Relaxed structures: Fm-3m ZrO2(110) on R-3 MgTiO3(01-12)

3 cells of ZrO2(110) on 2 of MgTiO3(01-12), with [001] along [2-1-10]; the film is strained by +1.1% and −0.7% in the plane and −0.3% along its normal. The learned potential PET-MAD placed the film on the substrate, for up to three pairs of terminations. DFT then relaxed up to 6 Å on each side of the interface, with the rest of the substrate held and the rest of the film rigid, and the same atoms of each slab alone.

The interface (20 Mg, 126 O, 20 Ti and 33 Zr atoms), relaxed in r2SCAN+rVV10:
199
Lattice="5.0446 0 0 0 10.8916 0 0 0 50.4" pbc="T T F"
O 4.338 3.89 6.639
O 4.338 9.336 6.639
O 3.439 1.094 6.764
O 3.439 6.54 6.764
Mg 2.654 2.95 7.069
Mg 2.654 8.396 7.069
Ti 4.856 0.079 7.164
Ti 4.856 5.525 7.164
O 1.063 1.642 7.635
O 1.063 7.088 7.635
O 1.584 4.521 7.787
O 1.584 9.967 7.787
Ti 2.415 0.558 8.518
Mg 0.066 3.153 8.529
Ti 2.415 6.004 8.518
Mg 0.066 8.599 8.529
O 4.203 5.251 8.887
O 4.203 10.697 8.887
O 3.238 2.476 9.009
O 3.238 7.921 9.009
O 1.809 0.663 10.272
O 1.809 6.109 10.272
O 0.849 3.347 10.409
O 0.849 8.793 10.409
Ti 2.535 2.595 10.705
Mg 5.041 5.286 10.725
Ti 2.535 8.041 10.705
Mg 5.041 10.732 10.725
O 3.511 3.998 11.445
O 3.511 9.444 11.445
O 4.061 1.432 11.531
O 4.061 6.878 11.531
Mg 2.522 0.131 12.256
Ti 0 2.844 12.262
Mg 2.522 5.576 12.256
Ti 0 8.29 12.262
O 1.681 2.078 12.551
O 1.681 7.523 12.551
O 0.697 4.775 12.666
O 0.697 10.221 12.666
O 4.348 2.989 13.991
O 4.348 8.435 13.991
O 3.364 0.241 14.106
O 3.364 5.687 14.106
Mg 2.522 2.188 14.4
Ti 0 4.92 14.395
Mg 2.522 7.634 14.4
Ti 0 10.366 14.395
O 0.984 0.886 15.125
O 0.984 6.332 15.125
O 1.538 3.769 15.223
O 1.538 9.215 15.223
Mg 0 2.467 15.947
Mg 0 7.913 15.947
Ti 2.522 5.181 15.953
Ti 2.522 10.626 15.953
O 4.203 4.414 16.242
O 4.203 9.86 16.242
O 3.219 1.666 16.357
O 3.219 7.112 16.357
O 1.826 5.325 17.682
O 1.826 10.771 17.682
O 0.842 2.578 17.797
O 0.842 8.023 17.797
Ti 2.522 1.811 18.086
Mg 0 4.525 18.092
Ti 2.522 7.257 18.086
Mg 0 9.97 18.092
O 3.502 3.212 18.833
O 3.496 8.67 18.776
O 4.058 0.667 18.92
O 4.056 6.097 18.89
Ti 0.007 7.513 19.59
Mg 2.512 10.242 19.643
Ti 5.042 2.052 19.666
Mg 2.528 4.802 19.663
O 1.67 6.729 19.92
O 1.667 1.316 19.969
O 0.687 9.455 20.043
O 0.679 3.99 20.108
O 4.28 7.645 21.234
O 4.336 2.208 21.421
O 3.381 4.921 21.545
O 3.35 10.354 21.464
Ti 5.005 4.057 21.808
Mg 2.517 6.864 21.756
Ti 5.024 9.628 21.778
Mg 2.512 1.383 21.907
O 0.974 5.529 22.539
O 1.482 8.382 22.536
O 0.988 0.078 22.637
O 1.478 2.995 22.749
Mg 4.997 7.11 22.982
Ti 2.53 9.74 23.349
Ti 2.41 4.546 23.446
O 4.173 8.894 23.425
Mg 0.027 1.7 23.513
O 3.354 0.587 23.834
O 4.045 3.593 23.756
O 3.273 6.471 23.807
O 2.014 4.524 25.194
O 2.327 9.387 25.184
O 0.038 1.751 25.563
Zr 3.621 7.407 25.648
Zr 3.661 0.08 25.837
Zr 3.787 3.558 25.857
O 4.588 5.563 25.985
O 4.762 9.086 25.957
O 2.631 1.86 26.148
O 2.157 7.234 26.994
Zr 1.144 1.797 27.455
Zr 0.968 5.456 27.532
O 2.414 10.684 27.547
O 4.947 0.124 27.604
O 5.028 3.523 27.561
O 2.503 3.923 27.626
Zr 0.964 9.086 27.576
O 4.811 7.309 27.729
O 2.246 1.815 29.288
O 4.783 5.376 29.326
O 2.215 5.691 29.335
O 2.294 8.933 29.327
Zr 3.607 0.046 29.356
O 4.735 1.841 29.444
Zr 3.602 3.607 29.356
Zr 3.621 7.266 29.425
O 4.832 9.183 29.368
O 4.884 0.026 31.15
Zr 1.096 1.842 31.15
O 4.884 3.656 31.15
Zr 1.096 5.472 31.15
O 4.884 7.287 31.15
Zr 1.096 9.103 31.15
O 2.353 0.026 31.15
O 2.353 3.657 31.15
O 2.353 7.287 31.15
Zr 3.618 0.027 32.941
O 2.361 1.841 32.941
O 4.875 1.841 32.941
Zr 3.618 3.657 32.941
O 2.361 5.471 32.941
O 4.875 5.472 32.941
Zr 3.618 7.288 32.941
O 2.361 9.102 32.941
O 4.875 9.102 32.941
O 2.353 0.026 34.733
O 4.884 0.026 34.732
Zr 1.096 1.842 34.732
O 2.353 3.657 34.733
O 4.884 3.656 34.732
Zr 1.096 5.472 34.732
O 2.353 7.287 34.733
O 4.884 7.287 34.732
Zr 1.096 9.103 34.732
Zr 3.618 0.027 36.524
O 2.361 1.841 36.523
O 4.875 1.841 36.524
Zr 3.618 3.657 36.524
O 2.361 5.471 36.523
O 4.875 5.472 36.524
Zr 3.618 7.288 36.524
O 2.361 9.102 36.523
O 4.875 9.102 36.524
O 2.353 0.026 38.315
O 4.884 0.026 38.315
Zr 1.096 1.842 38.315
O 2.353 3.657 38.315
O 4.884 3.656 38.315
Zr 1.096 5.472 38.315
O 2.353 7.287 38.315
O 4.884 7.287 38.315
Zr 1.096 9.103 38.315
Zr 3.639 0.017 40.019
Zr 3.639 3.647 40.019
Zr 3.639 7.278 40.019
O 0.068 1.849 40.142
O 2.605 1.839 40.068
O 0.068 5.479 40.142
O 2.605 5.47 40.068
O 0.068 9.11 40.142
O 2.605 9.1 40.068
O 2.125 0.025 41.931
O 4.671 0.028 41.909
O 2.125 3.656 41.931
O 4.671 3.659 41.909
O 2.125 7.286 41.931
O 4.671 7.289 41.909
Zr 0.957 1.841 42.125
Zr 0.957 5.471 42.125
Zr 0.957 9.102 42.125
Zr 3.456 0.029 43.485
Zr 3.456 3.659 43.485
Zr 3.456 7.29 43.485
O 4.765 1.844 43.739
O 4.765 5.475 43.739
O 4.765 9.105 43.739
O 2.346 1.842 43.772
O 2.346 5.472 43.772
O 2.346 9.103 43.772

The strained slab of Fm-3m ZrO2(110) alone (66 O and 33 Zr atoms), relaxed in r2SCAN+rVV10:
99
Lattice="5.0446 0 0 0 10.8916 0 0 0 32" pbc="T T F"
O 2.317 1.835 6.975
O 4.739 1.833 7.002
O 2.317 5.462 6.975
O 4.739 5.468 7.002
O 2.317 9.097 6.976
O 4.739 9.093 7.003
Zr 3.445 0.019 7.251
Zr 3.443 3.649 7.25
Zr 3.448 7.28 7.251
Zr 0.948 1.834 8.607
Zr 0.949 5.465 8.608
Zr 0.95 9.095 8.608
O 2.137 0.02 8.819
O 4.684 0.018 8.816
O 2.136 3.649 8.82
O 4.684 3.65 8.815
O 2.138 7.279 8.817
O 4.685 7.28 8.818
O 0.054 1.834 10.592
O 0.054 5.464 10.592
O 0.054 9.095 10.593
Zr 3.631 0.019 10.705
O 2.591 1.834 10.674
Zr 3.631 3.65 10.705
O 2.59 5.465 10.672
Zr 3.632 7.28 10.705
O 2.59 9.095 10.671
O 2.345 0.019 12.42
O 4.876 0.019 12.419
Zr 1.088 1.835 12.42
O 2.345 3.65 12.42
O 4.876 3.649 12.419
Zr 1.088 5.465 12.42
O 2.345 7.28 12.42
O 4.876 7.28 12.419
Zr 1.088 9.096 12.42
Zr 3.61 0.02 14.211
O 2.353 1.834 14.211
O 4.868 1.834 14.211
Zr 3.61 3.65 14.211
O 2.353 5.464 14.211
O 4.868 5.465 14.211
Zr 3.61 7.281 14.211
O 2.353 9.095 14.211
O 4.868 9.095 14.211
O 2.345 0.019 16.002
O 4.876 0.019 16.002
Zr 1.088 1.835 16.002
O 2.345 3.65 16.002
O 4.876 3.649 16.002
Zr 1.088 5.465 16.002
O 2.345 7.28 16.002
O 4.876 7.28 16.002
Zr 1.088 9.096 16.002
Zr 3.61 0.02 17.793
O 2.353 1.834 17.793
O 4.868 1.834 17.794
Zr 3.61 3.65 17.793
O 2.353 5.464 17.793
O 4.868 5.465 17.794
Zr 3.61 7.281 17.793
O 2.353 9.095 17.793
O 4.868 9.095 17.794
O 2.345 0.019 19.585
O 4.876 0.019 19.584
Zr 1.088 1.835 19.585
O 2.345 3.65 19.585
O 4.876 3.649 19.584
Zr 1.088 5.465 19.585
O 2.345 7.28 19.585
O 4.876 7.28 19.584
Zr 1.088 9.096 19.585
Zr 3.631 0.009 21.288
O 2.597 1.832 21.338
Zr 3.631 3.64 21.288
O 2.597 5.463 21.338
Zr 3.631 7.271 21.288
O 2.597 9.093 21.338
O 0.06 1.842 21.412
O 0.06 5.472 21.412
O 0.06 9.103 21.412
O 2.118 0.018 23.201
O 4.663 0.021 23.179
O 2.118 3.649 23.201
O 4.663 3.652 23.179
O 2.118 7.279 23.201
O 4.663 7.282 23.179
Zr 0.95 1.834 23.395
Zr 0.95 5.464 23.395
Zr 0.95 9.095 23.395
Zr 3.448 0.022 24.755
Zr 3.448 3.652 24.755
Zr 3.448 7.283 24.755
O 2.339 1.835 25.042
O 4.757 1.837 25.009
O 2.339 5.465 25.042
O 4.757 5.468 25.009
O 2.339 9.096 25.042
O 4.757 9.098 25.009
